Relaxed point defects in AuAgSc2O4 (Pbcm)

Each is one defect in a periodic cell, named by the atoms that it adds and removes. Nearby atoms may have rearranged, and its site needn't be the most stable one. Unless it was free, the lattice is the bulk crystal's, which may come from another functional.

One Au vacancy (Ag16Au15O64Sc32, charge -1), loosely relaxed in r2SCAN+rVV10:
127
Lattice="-12.7942 0 0 -6.3971 -11.0912 0 -6.3971 0 12.3015" pbc="T T T"
Sc -16.814 -9.733 0.05
Sc -11.977 -6.934 0
Sc -5.58 -6.934 0.003
Sc -3.976 -4.161 -0.001
Sc -8.82 -1.384 0.001
Sc -2.419 -1.385 0
Sc -7.176 -9.729 0.053
Sc -11.975 -1.33 0.061
O -18.402 -10.619 0.99
O -15.174 -10.64 1.005
O -12 -10.624 1.041
O -8.796 -10.641 1.004
O -16.803 -7.853 1.005
O -13.589 -7.854 1.043
O -10.406 -7.864 0.994
O -15.182 -5.092 0.993
O -12.002 -5.082 1.044
O -8.787 -5.093 0.993
O -5.604 -5.074 1.044
O -10.397 -2.322 1.009
O -7.187 -2.312 1.043
O -4.013 -2.32 0.996
O -7.193 -7.84 1.052
O -13.598 -2.313 1.05
Ag -15.079 -10.644 3.075
Au -11.982 -10.626 3.075
Ag -8.829 -10.644 3.076
Au -13.603 -7.852 3.075
Ag -10.416 -7.868 3.075
Au -7.21 -7.852 3.077
Ag -16.794 -7.789 3.073
Ag -15.162 -5.09 3.075
Au -11.987 -5.084 3.076
Ag -8.778 -5.1 3.074
Au -5.589 -5.076 3.075
Ag -10.38 -2.386 3.075
Au -13.609 -2.304 3.074
Au -7.199 -2.319 3.075
Ag -4.021 -2.321 3.075
O -21.59 -10.64 5.147
O -15.175 -10.64 5.145
O -12 -10.624 5.109
O -16.804 -7.855 5.143
O -13.59 -7.854 5.107
O -7.193 -7.841 5.101
O -12.002 -5.081 5.107
O -5.605 -5.075 5.106
O -13.598 -2.313 5.099
O -10.4 -2.322 5.142
O -7.187 -2.311 5.107
O -18.403 -10.621 5.15
O -10.406 -7.865 5.156
O -15.182 -5.092 5.156
O -8.787 -5.093 5.155
O -16.807 -2.32 5.154
Sc -19.964 -9.733 6.094
Sc -16.822 -9.736 6.096
Sc -18.373 -6.935 6.148
Sc -11.977 -6.935 6.15
Sc -15.213 -1.386 6.15
Sc -8.822 -1.385 6.148
Sc -11.977 -1.324 6.089
Sc -13.624 -9.706 6.161
Sc -10.365 -9.705 6.162
Sc -15.221 -6.943 6.156
Sc -8.815 -6.943 6.159
Sc -16.772 -4.161 6.151
Sc -13.609 -4.152 6.155
Sc -10.379 -4.152 6.155
Sc -7.218 -4.161 6.151
Sc -5.58 -1.386 6.151
O -21.572 -8.781 7.144
O -15.194 -8.781 7.142
O -16.805 -6 7.148
O -10.409 -6.003 7.146
O -15.188 -3.233 7.147
O -8.784 -3.232 7.146
O -4.013 -0.461 7.149
O -18.399 -8.758 7.197
O -12.003 -8.786 7.195
O -19.985 -6.009 7.194
O -13.589 -6.013 7.193
O -18.4 -3.241 7.199
O -12.001 -3.23 7.185
O -13.612 -0.482 7.198
O -10.383 -0.472 7.151
O -7.188 -0.471 7.194
Ag -21.566 -8.779 9.224
Au -18.384 -8.771 9.224
Ag -15.171 -8.779 9.223
Au -11.988 -8.769 9.229
Au -20.003 -6.007 9.226
Ag -16.821 -6.001 9.227
Au -13.605 -6.007 9.224
Ag -10.424 -6 9.225
Au -18.382 -3.237 9.234
Ag -15.169 -3.226 9.226
Au -11.986 -3.237 9.217
Ag -8.771 -3.226 9.225
Ag -16.811 -0.463 9.229
Au -13.612 -0.471 9.224
Ag -10.415 -0.463 9.223
Au -7.215 -0.47 9.229
O -21.587 -8.779 11.304
O -18.399 -8.785 11.257
O -15.176 -8.779 11.302
O -12 -8.759 11.256
O -19.984 -6.012 11.257
O -16.804 -6.002 11.306
O -13.587 -6.009 11.255
O -10.407 -6 11.305
O -18.397 -3.232 11.264
O -15.18 -3.232 11.306
O -12 -3.24 11.252
O -8.789 -3.232 11.305
O -16.78 -0.47 11.301
O -13.583 -0.47 11.258
O -10.41 -0.46 11.303
O -7.213 -0.481 11.255
Sc -20.022 -9.705 12.291
Sc -16.76 -9.704 12.288
Sc -21.616 -6.943 12.293
Sc -15.21 -6.944 12.292
Sc -20.004 -4.152 12.296
Sc -16.777 -4.151 12.297
Sc -13.613 -4.162 12.3
Sc -11.976 -1.386 12.3

One interstitial O atom (Ag16Au16O65Sc32, charge -2), loosely relaxed in r2SCAN+rVV10:
129
Lattice="-12.7942 0 0 -6.3971 -11.0912 0 -6.3971 0 12.3015" pbc="T T T"
Sc -15.226 -6.944 0.013
Sc -13.606 -4.158 0.009
Sc -2.434 -1.397 0.001
Sc -10.282 -4.12 0.354
Sc -7.342 -4.099 0.38
Sc -8.849 -1.535 0.351
O -10.407 -7.89 0.921
O -4.008 -2.305 0.944
O -18.425 -10.634 0.974
O -15.195 -10.622 1.024
O -11.984 -10.615 0.98
O -8.798 -10.639 0.99
O -16.819 -7.882 0.983
O -13.591 -7.871 1.03
O -7.201 -7.889 0.992
O -8.778 -5.498 1.029
O -15.195 -5.097 1.006
O -13.623 -2.295 1.001
O -10.776 -2.144 0.998
O -12.039 -5.112 1.096
O -5.587 -5.102 1.095
O -6.864 -2.095 1.087
O -8.831 -3.251 1.648
Au -18.401 -10.632 3.009
Au -11.948 -10.593 3.013
Ag -10.395 -7.871 3.012
Au -7.203 -7.871 3.027
Au -13.625 -2.304 3.038
Ag -3.995 -2.302 3.04
Ag -15.166 -10.606 3.077
Ag -8.775 -10.642 3.063
Ag -16.836 -7.865 3.053
Au -13.597 -7.853 3.054
Ag -8.791 -5.251 3.105
Ag -15.173 -5.068 3.083
Au -12.009 -5.093 3.113
Au -5.573 -5.085 3.113
Ag -10.569 -2.254 3.084
Au -6.989 -2.184 3.113
O -21.572 -10.641 5.145
O -18.397 -10.616 5.061
O -15.174 -10.634 5.137
O -11.977 -10.603 5.067
O -10.404 -7.852 5.122
O -16.797 -7.84 5.135
O -13.58 -7.831 5.091
O -7.177 -7.845 5.079
O -18.383 -5.065 5.141
O -12.001 -5.062 5.141
O -13.596 -2.316 5.095
O -7.18 -2.313 5.135
O -15.173 -5.068 5.171
O -8.776 -5.07 5.183
O -16.768 -2.328 5.152
O -10.396 -2.324 5.166
Sc -20.003 -9.7 6.121
Sc -16.768 -9.697 6.104
Sc -13.596 -9.696 6.105
Sc -10.364 -9.696 6.128
Sc -18.368 -6.926 6.148
Sc -15.207 -6.919 6.141
Sc -11.967 -6.926 6.143
Sc -8.811 -6.928 6.116
Sc -11.974 -1.382 6.105
Sc -8.809 -1.384 6.136
Sc -5.561 -1.38 6.094
Sc -10.368 -4.151 6.172
Sc -7.204 -4.151 6.174
Sc -16.756 -4.146 6.189
Sc -13.61 -4.147 6.193
Sc -15.203 -1.387 6.166
O -15.174 -8.774 7.101
O -8.775 -8.769 7.126
O -10.397 -6.011 7.146
O -10.408 -0.438 7.105
O -7.168 -0.449 7.142
O -4.007 -0.444 7.131
O -18.388 -8.789 7.162
O -11.995 -8.784 7.167
O -19.982 -6.023 7.193
O -16.794 -6.009 7.158
O -13.583 -6.017 7.198
O -18.382 -3.214 7.196
O -15.173 -3.217 7.204
O -11.997 -3.215 7.206
O -8.779 -3.213 7.157
O -13.569 -0.456 7.177
Ag -21.563 -8.771 9.214
Au -18.389 -8.779 9.198
Ag -15.163 -8.814 9.167
Au -11.978 -8.783 9.203
Au -20.01 -6.017 9.23
Au -13.589 -5.987 9.241
Ag -10.417 -6.01 9.231
Ag -16.84 -5.93 9.242
Au -18.369 -3.258 9.234
Ag -8.768 -3.239 9.231
Ag -16.736 -0.466 9.215
Au -13.626 -0.465 9.221
Ag -10.401 -0.438 9.17
Au -7.222 -0.449 9.164
Au -12.015 -3.26 9.25
Ag -15.165 -3.229 9.327
O -15.186 -8.863 11.221
O -18.419 -8.787 11.219
O -12.003 -8.787 11.225
O -18.394 -3.32 11.249
O -13.661 -0.479 11.243
O -10.354 -0.434 11.225
O -7.286 -0.431 11.178
O -21.587 -8.775 11.292
O -20.009 -6.021 11.257
O -13.557 -5.962 11.257
O -10.407 -6.011 11.307
O -16.85 -5.933 11.306
O -12.049 -3.313 11.272
O -8.791 -3.251 11.292
O -16.737 -0.469 11.28
O -15.191 -3.245 11.406
Sc -18.411 -1.383 12.026
Sc -15.226 -6.961 12.053
Sc -11.969 -1.391 12.075
Sc -23.174 -9.743 12.273
Sc -20.023 -9.747 12.277
Sc -16.781 -9.714 12.283
Sc -13.621 -9.712 12.299
Sc -18.363 -6.927 12.281
Sc -12.006 -6.924 12.291
Sc -10.402 -4.156 12.299

One interstitial O atom (Ag16Au16O65Sc32, charge -1, atomic moments summing to 0.9 μB), loosely relaxed in r2SCAN+rVV10:
129
Lattice="-12.7942 0 0 -6.3971 -11.0912 0 -6.3971 0 12.3015" pbc="T T T"
Sc -15.223 -6.918 0.008
Sc -2.431 -1.398 0.002
Sc -8.836 -1.38 0.061
Sc -10.294 -4.144 0.361
Sc -7.319 -4.119 0.385
O -10.396 -7.892 0.913
O -18.405 -10.63 0.987
O -15.194 -10.591 0.982
O -12.002 -10.616 0.987
O -8.795 -10.647 0.986
O -16.817 -7.861 0.981
O -13.588 -7.851 1.027
O -7.201 -7.898 0.984
O -8.757 -5.516 0.993
O -15.192 -5.077 1.003
O -13.586 -2.289 1.017
O -4.026 -2.302 0.966
O -10.553 -2.119 0.971
O -12.037 -5.106 1.099
O -5.582 -5.095 1.101
O -7.066 -2.104 1.057
O -8.909 -3.578 1.969
Au -18.399 -10.622 3.021
Ag -15.166 -10.601 3.048
Au -11.964 -10.6 3.022
Ag -10.425 -7.918 3.006
Au -7.189 -7.909 3.023
Ag -8.777 -10.654 3.057
Ag -16.824 -7.858 3.053
Au -13.601 -7.846 3.053
Ag -8.751 -5.474 3.084
Ag -15.173 -5.055 3.086
Au -12.024 -5.093 3.118
Au -5.561 -5.082 3.119
Au -13.605 -2.305 3.055
Ag -4.026 -2.31 3.061
Ag -10.462 -2.122 3.069
Au -7.077 -2.139 3.098
O -21.572 -10.643 5.134
O -18.396 -10.621 5.063
O -15.176 -10.635 5.121
O -11.985 -10.612 5.068
O -16.799 -7.839 5.13
O -13.581 -7.83 5.085
O -10.403 -7.848 5.113
O -7.178 -7.847 5.071
O -18.378 -5.061 5.142
O -12.011 -5.06 5.141
O -13.591 -2.321 5.103
O -7.176 -2.302 5.125
O -15.176 -5.059 5.177
O -8.776 -5.086 5.155
O -16.783 -2.333 5.161
O -10.401 -2.317 5.155
Sc -20.003 -9.7 6.114
Sc -16.767 -9.696 6.101
Sc -13.601 -9.696 6.099
Sc -10.366 -9.695 6.111
Sc -18.368 -6.927 6.148
Sc -15.209 -6.917 6.134
Sc -11.969 -6.925 6.142
Sc -8.813 -6.926 6.13
Sc -10.367 -4.151 6.149
Sc -11.97 -1.385 6.12
Sc -8.812 -1.38 6.138
Sc -5.568 -1.38 6.121
Sc -7.211 -4.152 6.157
Sc -16.756 -4.146 6.21
Sc -13.612 -4.146 6.212
Sc -15.206 -1.389 6.156
O -15.176 -8.773 7.095
O -8.777 -8.773 7.118
O -10.398 -6.005 7.141
O -8.782 -3.219 7.145
O -10.405 -0.435 7.113
O -4.005 -0.439 7.118
O -18.391 -8.789 7.161
O -11.994 -8.785 7.162
O -19.982 -6.018 7.19
O -16.796 -6.014 7.161
O -13.585 -6.022 7.2
O -18.396 -3.22 7.215
O -15.175 -3.209 7.223
O -11.986 -3.22 7.221
O -13.573 -0.456 7.163
O -7.18 -0.445 7.155
Ag -21.565 -8.758 9.203
Au -18.387 -8.774 9.193
Ag -15.165 -8.834 9.156
Au -11.986 -8.775 9.195
Au -20.008 -6.005 9.224
Au -13.587 -5.989 9.238
Ag -10.42 -5.999 9.224
Ag -16.851 -5.932 9.24
Ag -8.767 -3.232 9.223
Au -13.615 -0.453 9.192
Ag -10.412 -0.451 9.182
Au -7.215 -0.456 9.179
Ag -16.781 -0.435 9.183
Au -12.025 -3.257 9.268
Au -18.357 -3.246 9.257
Ag -15.16 -3.273 9.358
O -15.185 -8.887 11.212
O -18.405 -8.778 11.217
O -12.013 -8.773 11.221
O -10.378 -0.459 11.245
O -7.246 -0.461 11.199
O -16.767 -0.426 11.24
O -13.637 -0.447 11.212
O -21.586 -8.747 11.28
O -19.999 -6.006 11.253
O -13.556 -5.958 11.254
O -10.411 -5.996 11.303
O -16.843 -5.928 11.307
O -18.36 -3.294 11.284
O -12.071 -3.291 11.3
O -8.789 -3.241 11.297
O -15.183 -3.276 11.477
Sc -15.222 -6.99 12.008
Sc -18.392 -1.384 12.125
Sc -11.981 -1.39 12.156
Sc -23.179 -9.692 12.265
Sc -20.016 -9.696 12.27
Sc -16.782 -9.725 12.284
Sc -13.614 -9.724 12.295
Sc -18.357 -6.921 12.279
Sc -12.007 -6.916 12.288
Sc -19.997 -4.154 12.299
Sc -10.402 -4.152 12.289

One interstitial Ag atom (Ag17Au16O64Sc32, charge +1), loosely relaxed in r2SCAN+rVV10:
129
Lattice="-12.7942 0 0 -6.3971 -11.0912 0 -6.3971 0 12.3015" pbc="T T T"
Sc -13.633 -9.754 0.012
Sc -8.84 -1.425 0.001
O -18.413 -10.665 1.03
O -15.211 -10.677 1.048
O -12.015 -10.67 1.025
O -8.802 -10.673 0.976
O -16.842 -7.888 1.001
O -13.571 -7.865 1.032
O -10.427 -7.901 0.97
O -7.221 -7.893 1.025
O -15.207 -5.125 0.985
O -12.024 -5.14 1.02
O -8.806 -5.127 0.975
O -5.636 -5.103 1.024
O -10.443 -2.371 0.994
O -7.18 -2.366 1.028
O -13.618 -2.341 1.025
O -4.026 -2.349 0.974
Ag -15.465 -9.349 3
Au -18.37 -10.652 3.053
Au -12.009 -10.659 3.051
Ag -8.795 -10.665 3.056
Ag -10.386 -7.909 3.055
Au -7.289 -7.89 3.055
Au -13.402 -7.733 3.054
Ag -17.267 -7.459 3.058
Au -12.044 -5.215 3.053
Ag -15.203 -5.087 3.054
Ag -8.797 -5.132 3.053
Au -5.665 -4.994 3.054
Ag -10.846 -2.773 3.052
Au -7.043 -2.455 3.053
Au -13.682 -2.32 3.054
Ag -3.993 -2.314 3.054
Ag -9.124 -0.818 3.089
O -21.586 -10.656 5.136
O -15.203 -10.66 5.056
O -12.001 -10.653 5.077
O -18.404 -10.648 5.077
O -16.829 -7.87 5.11
O -10.416 -7.884 5.139
O -7.21 -7.875 5.085
O -13.562 -7.843 5.075
O -15.198 -5.106 5.123
O -12.015 -5.121 5.084
O -8.797 -5.11 5.131
O -5.624 -5.086 5.084
O -10.429 -2.352 5.111
O -13.608 -2.324 5.082
O -7.174 -2.346 5.079
O -4.015 -2.332 5.133
Sc -20.022 -9.727 6.141
Sc -16.777 -9.726 6.118
Sc -13.625 -9.734 6.078
Sc -10.382 -9.726 6.137
Sc -18.387 -6.952 6.148
Sc -8.83 -6.956 6.135
Sc -15.228 -6.948 6.119
Sc -16.781 -4.173 6.135
Sc -13.627 -4.182 6.129
Sc -10.383 -4.184 6.136
Sc -7.229 -4.182 6.149
Sc -15.225 -1.405 6.144
Sc -11.988 -1.41 6.137
Sc -8.829 -1.406 6.125
Sc -5.583 -1.406 6.144
Sc -11.978 -6.958 6.174
O -15.183 -8.799 7.089
O -8.794 -8.797 7.138
O -16.812 -6.022 7.119
O -10.409 -6.018 7.141
O -15.192 -3.253 7.13
O -8.801 -3.237 7.122
O -10.409 -0.477 7.11
O -4.018 -0.476 7.138
O -18.4 -8.81 7.169
O -12.026 -8.826 7.171
O -19.997 -6.036 7.178
O -13.611 -6.032 7.173
O -18.406 -3.26 7.181
O -12.016 -3.264 7.166
O -13.591 -0.489 7.183
O -7.215 -0.479 7.152
Ag -21.571 -8.806 9.226
Au -18.397 -8.82 9.203
Ag -15.171 -8.807 9.181
Au -12.002 -8.821 9.204
Au -20.025 -6.038 9.208
Ag -16.828 -6.026 9.194
Au -13.627 -6.036 9.202
Ag -10.433 -6.026 9.217
Au -18.398 -3.265 9.21
Au -11.998 -3.265 9.196
Ag -15.18 -3.247 9.21
Ag -8.786 -3.249 9.204
Ag -16.829 -0.482 9.219
Au -13.624 -0.488 9.219
Ag -10.434 -0.481 9.192
Au -7.225 -0.486 9.19
O -18.429 -8.844 11.235
O -12.014 -8.827 11.24
O -13.611 -6.054 11.231
O -20.019 -6.049 11.238
O -18.424 -3.283 11.241
O -12.016 -3.279 11.226
O -7.205 -0.503 11.226
O -21.594 -8.814 11.319
O -15.2 -8.815 11.27
O -16.814 -6.037 11.269
O -10.424 -6.041 11.295
O -15.207 -3.252 11.291
O -8.804 -3.27 11.283
O -16.813 -0.496 11.302
O -13.625 -0.501 11.256
O -10.422 -0.493 11.271
Sc -18.385 -6.976 12.234
Sc -23.188 -9.745 12.285
Sc -16.788 -9.744 12.275
Sc -13.636 -9.745 12.272
Sc -21.635 -6.966 12.294
Sc -15.237 -6.974 12.278
Sc -12.002 -6.969 12.264
Sc -20.033 -4.2 12.282
Sc -16.79 -4.201 12.272
Sc -13.636 -4.201 12.258
Sc -10.394 -4.191 12.279
Sc -18.396 -1.429 12.27
Sc -11.989 -1.424 12.258
Sc -8.838 -1.422 12.269

One interstitial Sc atom (Ag16Au16O64Sc33, charge +3), loosely relaxed in r2SCAN+rVV10:
129
Lattice="-12.7942 0 0 -6.3971 -11.0912 0 -6.3971 0 12.3015" pbc="T T T"
Sc -16.784 -9.702 0.018
Sc -13.619 -9.703 0.023
Sc -11.996 -6.96 -0.001
Sc -8.829 -6.991 0.004
Sc -3.98 -4.178 0.003
Sc -12.023 -1.383 0.046
Sc -5.574 -1.392 0.04
O -15.194 -10.709 0.976
O -8.797 -10.651 0.992
O -16.802 -7.863 0.989
O -10.418 -7.878 1.01
O -7.197 -7.871 1.045
O -13.607 -7.847 1.034
O -15.192 -5.115 0.976
O -5.691 -5.061 0.98
O -11.93 -5.049 0.975
O -8.82 -4.974 1.017
O -4.027 -2.339 1.014
O -18.416 -10.624 1.066
O -12.016 -10.646 1.072
O -10.28 -2.439 1.061
O -7.367 -2.434 1.115
O -13.619 -2.33 1.051
Sc -8.922 -3.387 2.179
Ag -15.166 -5.119 3.04
Au -5.662 -5.062 3.018
Au -11.891 -5.033 3.01
Ag -15.183 -10.639 3.06
Au -11.983 -10.632 3.103
Ag -8.776 -10.627 3.073
Au -18.434 -10.491 3.09
Ag -10.609 -8.087 3.075
Au -7.109 -7.945 3.071
Ag -16.768 -7.836 3.061
Au -13.611 -7.841 3.064
Ag -8.939 -5.929 3.138
Au -13.715 -2.32 3.072
Ag -3.943 -2.31 3.084
Ag -11.006 -1.926 3.14
Au -6.895 -2.116 3.166
O -11.951 -5.056 5.035
O -5.602 -5.058 5.046
O -21.555 -10.602 5.149
O -18.386 -10.592 5.108
O -15.162 -10.62 5.136
O -11.972 -10.616 5.125
O -19.961 -7.848 5.089
O -16.785 -7.85 5.127
O -13.563 -7.837 5.084
O -10.382 -7.846 5.127
O -15.154 -5.08 5.096
O -8.756 -5.036 5.076
O -13.567 -2.27 5.083
O -10.361 -2.284 5.121
O -4.005 -2.267 5.145
O -7.112 -2.24 5.153
Sc -13.593 -9.679 6.148
Sc -18.351 -6.912 6.125
Sc -15.197 -6.914 6.126
Sc -11.953 -6.911 6.132
Sc -16.745 -4.142 6.079
Sc -13.588 -4.144 6.09
Sc -10.342 -4.134 6.122
Sc -7.187 -4.143 6.134
Sc -15.192 -1.359 6.133
Sc -19.991 -9.679 6.174
Sc -16.748 -9.675 6.153
Sc -10.346 -9.674 6.159
Sc -8.796 -6.901 6.159
Sc -11.951 -1.362 6.176
Sc -8.792 -1.352 6.173
Sc -5.535 -1.354 6.248
O -15.162 -8.746 7.137
O -8.764 -8.731 7.148
O -16.786 -5.969 7.095
O -10.384 -5.971 7.119
O -15.157 -3.224 7.079
O -8.758 -3.214 7.125
O -10.386 -0.433 7.149
O -18.372 -8.752 7.198
O -11.981 -8.751 7.19
O -19.964 -5.986 7.171
O -13.562 -5.98 7.153
O -18.355 -3.252 7.183
O -11.981 -3.232 7.159
O -13.567 -0.453 7.195
O -16.748 -0.418 7.17
O -7.178 -0.426 7.223
Ag -15.154 -3.226 9.135
Ag -21.557 -8.766 9.225
Au -18.377 -8.778 9.229
Ag -15.16 -8.771 9.219
Au -11.98 -8.769 9.221
Ag -16.809 -6.059 9.163
Au -19.987 -6 9.204
Au -13.606 -6.024 9.177
Ag -10.422 -5.993 9.203
Au -18.381 -3.225 9.201
Au -11.973 -3.223 9.186
Ag -8.768 -3.229 9.213
Au -13.582 -0.46 9.219
Au -7.198 -0.458 9.248
Ag -16.842 -0.423 9.236
Ag -10.43 -0.448 9.232
O -13.63 -6.086 11.219
O -19.971 -6.014 11.243
O -18.448 -3.183 11.238
O -15.19 -3.231 11.216
O -11.984 -3.202 11.229
O -21.589 -8.813 11.308
O -18.411 -8.806 11.267
O -15.199 -8.78 11.311
O -12.003 -8.804 11.259
O -16.784 -6.081 11.253
O -10.435 -6.005 11.29
O -8.803 -3.244 11.302
O -16.869 -0.482 11.321
O -13.55 -0.476 11.259
O -10.449 -0.487 11.324
O -7.178 -0.499 11.285
Sc -16.85 -4.212 11.975
Sc -13.561 -4.219 12.021
Sc -15.215 -1.332 12.085
Sc -21.623 -6.944 12.234
Sc -16.784 -9.727 12.297
Sc -13.625 -9.722 12.285
Sc -11.976 -6.959 12.299
Sc -20.039 -4.178 12.296
Sc -8.838 -1.402 12.289

One interstitial Sc atom (Ag16Au16O64Sc33, charge +2, atomic moments summing to 0.7 μB), loosely relaxed in r2SCAN+rVV10:
129
Lattice="-12.7942 0 0 -6.3971 -11.0912 0 -6.3971 0 12.3015" pbc="T T T"
Sc -16.786 -9.702 0.022
Sc -13.619 -9.702 0.036
Sc -5.585 -6.956 0.005
Sc -13.633 -4.177 0.01
Sc -3.983 -4.175 0.019
Sc -8.836 -6.971 0.092
Sc -12.011 -1.387 0.07
Sc -5.579 -1.396 0.055
O -8.802 -4.93 0.83
O -11.918 -5.044 0.939
O -15.196 -10.703 0.982
O -8.798 -10.649 0.983
O -16.802 -7.861 0.99
O -10.45 -7.905 0.998
O -7.178 -7.887 1.046
O -13.61 -7.845 1.037
O -15.192 -5.115 0.981
O -5.713 -5.051 0.962
O -10.282 -2.455 1.036
O -4.021 -2.334 1.018
O -18.42 -10.616 1.064
O -12.014 -10.644 1.073
O -7.344 -2.436 1.091
O -13.621 -2.326 1.053
Sc -8.918 -3.484 2.11
Ag -15.141 -5.118 3.041
Au -5.7 -5.053 3.006
Au -11.841 -5.03 2.996
Ag -15.187 -10.644 3.066
Au -11.985 -10.638 3.103
Ag -8.779 -10.62 3.066
Au -18.44 -10.491 3.088
Ag -10.635 -8.104 3.082
Au -7.12 -7.925 3.079
Ag -16.78 -7.832 3.063
Au -13.618 -7.839 3.067
Au -13.697 -2.319 3.072
Ag -3.948 -2.307 3.083
Ag -10.96 -1.917 3.136
Ag -9.003 -5.949 3.234
Au -6.926 -2.13 3.151
O -11.945 -5.057 5.046
O -5.61 -5.055 5.043
O -21.558 -10.601 5.145
O -18.385 -10.591 5.109
O -15.163 -10.616 5.141
O -11.974 -10.615 5.126
O -16.78 -7.853 5.13
O -19.971 -7.846 5.105
O -13.568 -7.84 5.089
O -15.155 -5.089 5.096
O -13.56 -2.264 5.081
O -10.362 -2.285 5.143
O -4.005 -2.264 5.141
O -10.373 -7.849 5.153
O -8.738 -5.043 5.215
O -7.117 -2.245 5.151
Sc -18.352 -6.911 6.106
Sc -15.197 -6.914 6.135
Sc -11.951 -6.907 6.122
Sc -16.747 -4.145 6.065
Sc -13.578 -4.148 6.068
Sc -10.334 -4.134 6.144
Sc -15.191 -1.359 6.127
Sc -19.992 -9.679 6.169
Sc -16.749 -9.675 6.156
Sc -13.594 -9.679 6.153
Sc -10.346 -9.673 6.164
Sc -8.793 -6.897 6.212
Sc -7.186 -4.141 6.168
Sc -11.948 -1.363 6.176
Sc -8.792 -1.353 6.169
Sc -5.537 -1.354 6.239
O -15.163 -8.747 7.146
O -16.788 -5.966 7.091
O -13.566 -5.979 7.149
O -10.405 -5.981 7.149
O -15.155 -3.228 7.053
O -21.556 -8.752 7.168
O -18.372 -8.753 7.193
O -11.986 -8.755 7.19
O -19.93 -5.999 7.199
O -18.335 -3.242 7.187
O -11.995 -3.228 7.162
O -8.753 -3.186 7.158
O -13.569 -0.453 7.196
O -16.747 -0.424 7.169
O -10.386 -0.427 7.153
O -7.174 -0.426 7.224
Ag -15.149 -3.196 9.092
Ag -21.558 -8.781 9.239
Au -18.387 -8.784 9.223
Ag -15.161 -8.759 9.23
Au -11.977 -8.774 9.22
Ag -16.807 -6.084 9.155
Au -19.978 -6.004 9.221
Au -13.605 -6.037 9.17
Ag -10.435 -5.995 9.222
Au -18.383 -3.214 9.2
Au -11.968 -3.212 9.182
Ag -8.771 -3.216 9.234
Au -13.581 -0.452 9.222
Ag -16.844 -0.423 9.238
Ag -10.431 -0.448 9.233
Au -7.193 -0.457 9.25
O -15.185 -3.184 11.148
O -16.784 -6.109 11.239
O -13.626 -6.117 11.206
O -18.467 -3.165 11.229
O -11.955 -3.185 11.218
O -21.589 -8.812 11.316
O -18.427 -8.812 11.258
O -15.199 -8.76 11.321
O -11.995 -8.803 11.255
O -19.983 -6.013 11.251
O -10.435 -6 11.302
O -8.804 -3.247 11.312
O -16.869 -0.478 11.326
O -13.549 -0.471 11.263
O -10.45 -0.493 11.321
O -7.172 -0.501 11.285
Sc -16.843 -4.213 11.901
Sc -13.563 -4.221 11.939
Sc -15.214 -1.333 12.099
Sc -21.624 -6.942 12.241
Sc -16.785 -9.724 12.274
Sc -13.628 -9.718 12.265
Sc -18.391 -6.955 12.298
Sc -8.836 -1.4 12.283
